Computed properties of Na2La2BiCl5 (I4/mmm)

Na2La2BiCl5 was built from Na2La2PCl5 (I4/mmm; itself a randomly generated crystal) by replacing P by Bi.

PBE+D3(BJ): plane-wave DFT (VASP), gave the structure
HSE06: hybrid DFT (VASP), at the PBE+D3(BJ) geometry
SevenNet-0+D3(BJ): machine-learned potential, relaxed for itself
PBE+D3: plane-wave DFT (Quantum ESPRESSO), relaxed for itself

Computing times, on virtual CPUs of a shared server
Method | k-points | One run
PBE+D3(BJ) (VASP) | 5×5×5 | not given
PBE+D3 (Quantum ESPRESSO) | 5×5×5 | 3 min on 6 CPUs
HSE06 (VASP) | 3×3×3 | not given
SevenNet-0+D3(BJ) | n/a | under 1 s on 1 CPU
One run is the wall time to compute the 10-atom cell from scratch, at fixed geometry with those k-points, plus any analysis of its bands, orbitals and charges, which differs between methods.

A machine-learned potential finds that this structure, once disturbed, distorts and gains at least 106 meV per atom. Spin-orbit coupling is left out of the properties listed below, though the crystal holds Bi.

The crystal is tetragonal, I4/mmm (No. 139), with a = 6.174 Å, c = 17.766 Å. Its sites are Na 4e (0, 0, 0.3174); Bi 2b (0, 0, 1/2); Cl 2a (0, 0, 0), 8g (0, 1/2, 0.1542); La 4c (0, 1/2, 0).

Band gap (eV): PBE+D3(BJ) gives 0.06, HSE06 gives 0.39, PBE+D3 gives 0.16
Formation energy (eV/atom): PBE+D3(BJ) gives −1.737, SevenNet-0+D3(BJ) gives −1.787, PBE+D3 gives −1.776
Volume per atom (Å³): PBE+D3(BJ) gives 33.86, SevenNet-0+D3(BJ) gives 33.27, PBE+D3 gives 34.25

The PBE+D3(BJ) gap is so narrow that the bands may be crossed or inverted. The hybrid HSE06@PBE in the program GPAW has no result, as it didn't converge within the allowed steps.

At 0 K, SevenNet-0+D3(BJ) finds it unstable, with imaginary vibration at the zone centre (down to 58i cm⁻¹).